Relaxed crystal structures

NbV9O10 (I41/a), relaxed in r2SCAN+U:
{"group": "I4_1/a", "origin": 1, "cell": {"a": 9.707, "c": 8.668}, "sites": [["Nb", "4a", 0, 0, 0], ["V", "4b", 0, 0, 0.5], ["V", "16f", 0.2954, 0.0991, -0.0012], ["V", "16f", 0.4042, 0.7952, -0.0025], ["O", "8e", 0, 0, 0.2591], ["O", "16f", 0.2095, 0.8958, -0.001], ["O", "16f", 0.3975, 0.2985, -0.0001]]}

TiV9O10 (C2/c), relaxed in r2SCAN+U:
{"group": "C2/c", "cell": {"a": 13.695, "b": 8.659, "c": 9.687, "beta": 134.83}, "sites": [["Ti", "4e", 0, 0.1333, 0.25], ["V", "4e", 0, 0.6276, 0.25], ["V", "8f", 0.098, 0.3737, 0.1471], ["V", "8f", 0.1011, 0.1263, 0.6495], ["V", "8f", 0.2002, 0.1228, 0.0493], ["V", "8f", 0.2005, 0.376, 0.5497], ["O", "4e", 0, 0.3818, 0.25], ["O", "4e", 0, 0.8792, 0.25], ["O", "8f", 0.1002, 0.1234, 0.1489], ["O", "8f", 0.1012, 0.3762, 0.6514], ["O", "8f", 0.1994, 0.3734, 0.0499], ["O", "8f", 0.2065, 0.1264, 0.5593]]}

TiV19O20 (P-1), relaxed in r2SCAN+U:
{"group": "P-1", "cell": {"a": 8.109, "b": 8.109, "c": 13.689, "alpha": 89.94, "beta": 90.06, "gamma": 115.46}, "sites": [["Ti", "2i", 0.191, 0.0412, 0.225], ["V", "2i", 0.2014, 0.0509, 0.7249], ["V", "2i", 0.3005, 0.9506, 0.5253], ["V", "2i", 0.3004, 0.9497, 0.0253], ["V", "2i", 0.4021, 0.8525, 0.8251], ["V", "2i", 0.3993, 0.8496, 0.3242], ["V", "2i", 0.5008, 0.7475, 0.1246], ["V", "2i", 0.4991, 0.7495, 0.6239], ["V", "2i", 0.599, 0.6501, 0.425], ["V", "2i", 0.5996, 0.6491, 0.9256], ["V", "2i", 0.7028, 0.552, 0.7249], ["V", "2i", 0.6968, 0.5469, 0.2253], ["V", "2i", 0.8004, 0.4491, 0.025], ["V", "2i", 0.8004, 0.4503, 0.5255], ["V", "2i", 0.8973, 0.3508, 0.3256], ["V", "2i", 0.901, 0.351, 0.8252], ["V", "2i", 0.0001, 0.2493, 0.6249], ["V", "2i", -0.0007, 0.2496, 0.1257], ["V", "2i", 0.0997, 0.1503, 0.9247], ["V", "2i", 0.0994, 0.1501, 0.4246], ["O", "2i", 0.2508, 0.0006, 0.3757], ["O", "2i", 0.25, 0.001, 0.8752], ["O", "2i", 0.3511, 0.9005, 0.675], ["O", "2i", 0.3531, 0.8941, 0.1733], ["O", "2i", 0.4504, 0.8, 0.9748], ["O", "2i", 0.449, 0.8, 0.4746], ["O", "2i", 0.5483, 0.6979, 0.2751], ["O", "2i", 0.5549, 0.7048, 0.7748], ["O", "2i", 0.6504, 0.6005, 0.575], ["O", "2i", 0.6516, 0.599, 0.0747], ["O", "2i", 0.7508, 0.501, 0.8751], ["O", "2i", 0.7494, 0.5018, 0.3758], ["O", "2i", 0.8479, 0.3985, 0.1751], ["O", "2i", 0.8513, 0.3998, 0.675], ["O", "2i", 0.9496, 0.2996, 0.4757], ["O", "2i", 0.9506, 0.2998, 0.975], ["O", "2i", 0.0574, 0.2073, 0.7748], ["O", "2i", 0.0438, 0.2032, 0.2766], ["O", "2i", 0.1501, 0.101, 0.0739], ["O", "2i", 0.1504, 0.1004, 0.5749]]}

TiV19O20 (P-1), relaxed in r2SCAN+U:
{"group": "P-1", "cell": {"a": 6.858, "b": 8.115, "c": 8.061, "alpha": 69.43, "beta": 95.01, "gamma": 104.62}, "sites": [["Ti", "1a", 0, 0, 0], ["V", "1h", 0.5, 0.5, 0.5], ["V", "2i", 0.0465, 0.354, 0.4467], ["V", "2i", 0.104, 0.7002, 0.8962], ["V", "2i", 0.1542, 0.0539, 0.3463], ["V", "2i", 0.2054, 0.3994, 0.8042], ["V", "2i", 0.2492, 0.7534, 0.2506], ["V", "2i", 0.2947, 0.1005, 0.6964], ["V", "2i", 0.3455, 0.4544, 0.1523], ["V", "2i", 0.4013, 0.7983, 0.5988], ["V", "2i", 0.4465, 0.1478, 0.049], ["O", "2i", 0.025, 0.1774, 0.7223], ["O", "2i", 0.0718, 0.53, 0.1725], ["O", "2i", 0.1239, 0.8756, 0.6195], ["O", "2i", 0.1729, 0.2287, 0.0759], ["O", "2i", 0.2267, 0.5716, 0.5259], ["O", "2i", 0.2809, 0.9216, 0.9721], ["O", "2i", 0.3227, 0.2766, 0.424], ["O", "2i", 0.3833, 0.6261, 0.8751], ["O", "2i", 0.4281, 0.9761, 0.3256], ["O", "2i", 0.4752, 0.3219, 0.7741]]}
